Relaxed structures: P63/mmc Co(0001) on Fm-3m ThN(111)

9 cells of Co(0001) on 4 of ThN(111), with [2-1-10] along [10-1]; the film is strained by −1.4% and −1.4% in the plane and +1.5% along its normal. The learned potential PET-MAD placed the film on the substrate, for up to three pairs of terminations. DFT then relaxed up to 6 Å on each side of the interface, with the rest of the substrate held and the rest of the film rigid, and the same atoms of each slab alone.

The interface (Co54N16Th16), relaxed in r2SCAN+rVV10:
86
Lattice="7.298 0 0 -3.649 6.3202 0 0 0 35.84" pbc="T T F"
N 1.819 1.055 6.812
N 5.468 1.055 6.812
N -0.005 4.215 6.812
N 3.644 4.215 6.812
Th 3.646 0.002 7.576
Th 7.295 0.002 7.576
Th 1.822 3.162 7.576
Th 5.471 3.162 7.576
N 0 2.108 9.445
N 3.648 2.108 9.445
N -1.825 5.268 9.445
N 1.824 5.268 9.445
Th 1.822 1.054 10.693
Th 5.471 1.054 10.693
Th -0.002 4.214 10.693
Th 3.647 4.214 10.693
N 3.645 0.003 12.114
N 7.296 0 12.116
N 1.823 3.159 12.117
N 5.47 3.158 12.12
Th -0.001 2.105 13.665
Th 3.644 2.103 13.664
Th -1.826 5.267 13.666
Th 1.822 5.264 13.669
N 5.467 1.071 15.135
N -0.02 4.2 15.123
N 3.661 4.198 15.124
N 1.824 1.056 15.159
Th 5.471 3.157 16.547
Th 1.817 3.183 16.55
Th 0.014 6.299 16.556
Th 3.63 6.304 16.555
Co 5.426 0.297 18.967
Co -0.625 2.358 19.018
Co 4.175 2.36 19.011
Co -1.876 4.528 19.024
Co 0.532 4.474 18.976
Co 3.019 4.476 18.971
Co 2.957 0.286 19.146
Co 1.771 2.339 19.128
Co 0.582 0.284 19.159
Co 4.222 0.973 21.022
Co 6.614 0.974 21.029
Co 0.548 3.099 21.02
Co 2.991 3.097 21.018
Co 5.418 3.081 20.993
Co -0.65 5.172 21.027
Co 1.77 5.188 20.98
Co 4.19 5.171 21.032
Co 1.77 0.979 21.1
Co 0.55 0.268 23.106
Co 2.993 0.268 23.106
Co 5.42 0.267 23.097
Co -0.661 2.378 23.09
Co 1.772 2.385 23.106
Co 4.204 2.378 23.085
Co -1.877 4.485 23.092
Co 0.559 4.486 23.096
Co 2.984 4.486 23.097
Co 1.767 0.975 25.077
Co 4.2 0.975 25.077
Co 6.633 0.975 25.077
Co 0.551 3.082 25.077
Co 2.984 3.082 25.077
Co 5.416 3.082 25.077
Co -0.665 5.189 25.077
Co 1.767 5.189 25.077
Co 4.2 5.189 25.077
Co 0.551 0.273 27.109
Co 2.984 0.273 27.109
Co 5.417 0.273 27.109
Co -0.665 2.38 27.109
Co 1.768 2.38 27.109
Co 4.2 2.38 27.109
Co -1.881 4.487 27.109
Co 0.551 4.487 27.109
Co 2.984 4.487 27.109
Co 1.767 0.975 29.14
Co 4.2 0.975 29.14
Co 6.633 0.975 29.14
Co 0.551 3.082 29.14
Co 2.984 3.082 29.14
Co 5.416 3.082 29.14
Co -0.665 5.189 29.14
Co 1.767 5.189 29.14
Co 4.2 5.189 29.14

The strained slab of P63/mmc Co(0001) alone (Co54), relaxed in r2SCAN+rVV10:
54
Lattice="7.298 0 0 -3.649 6.3202 0 0 0 24" pbc="T T F"
Co 0.56 0.269 7.011
Co 2.993 0.269 7.011
Co 5.426 0.269 7.011
Co -0.656 2.376 7.011
Co 1.777 2.376 7.011
Co 4.21 2.376 7.011
Co -1.872 4.483 7.011
Co 0.56 4.483 7.011
Co 2.993 4.483 7.011
Co 1.775 0.973 8.952
Co 4.208 0.973 8.952
Co 6.64 0.973 8.952
Co 0.559 3.079 8.952
Co 2.991 3.079 8.952
Co 5.424 3.079 8.952
Co -0.658 5.186 8.952
Co 1.775 5.186 8.952
Co 4.208 5.186 8.952
Co 0.562 0.269 11.032
Co 2.994 0.269 11.032
Co 5.427 0.269 11.032
Co -0.655 2.375 11.032
Co 1.778 2.375 11.032
Co 4.21 2.375 11.032
Co -1.871 4.482 11.032
Co 0.562 4.482 11.032
Co 2.994 4.482 11.032
Co 1.772 0.974 13.016
Co 4.205 0.974 13.016
Co 6.637 0.974 13.016
Co 0.555 3.081 13.016
Co 2.988 3.081 13.016
Co 5.421 3.081 13.016
Co -0.661 5.188 13.016
Co 1.772 5.188 13.016
Co 4.205 5.188 13.016
Co 0.555 0.272 15.047
Co 2.988 0.272 15.047
Co 5.421 0.272 15.047
Co -0.661 2.379 15.047
Co 1.772 2.379 15.047
Co 4.205 2.379 15.047
Co -1.877 4.486 15.047
Co 0.555 4.486 15.047
Co 2.988 4.486 15.047
Co 1.772 0.974 17.078
Co 4.205 0.974 17.078
Co 6.637 0.974 17.078
Co 0.555 3.081 17.078
Co 2.988 3.081 17.078
Co 5.421 3.081 17.078
Co -0.661 5.188 17.078
Co 1.772 5.188 17.078
Co 4.205 5.188 17.078
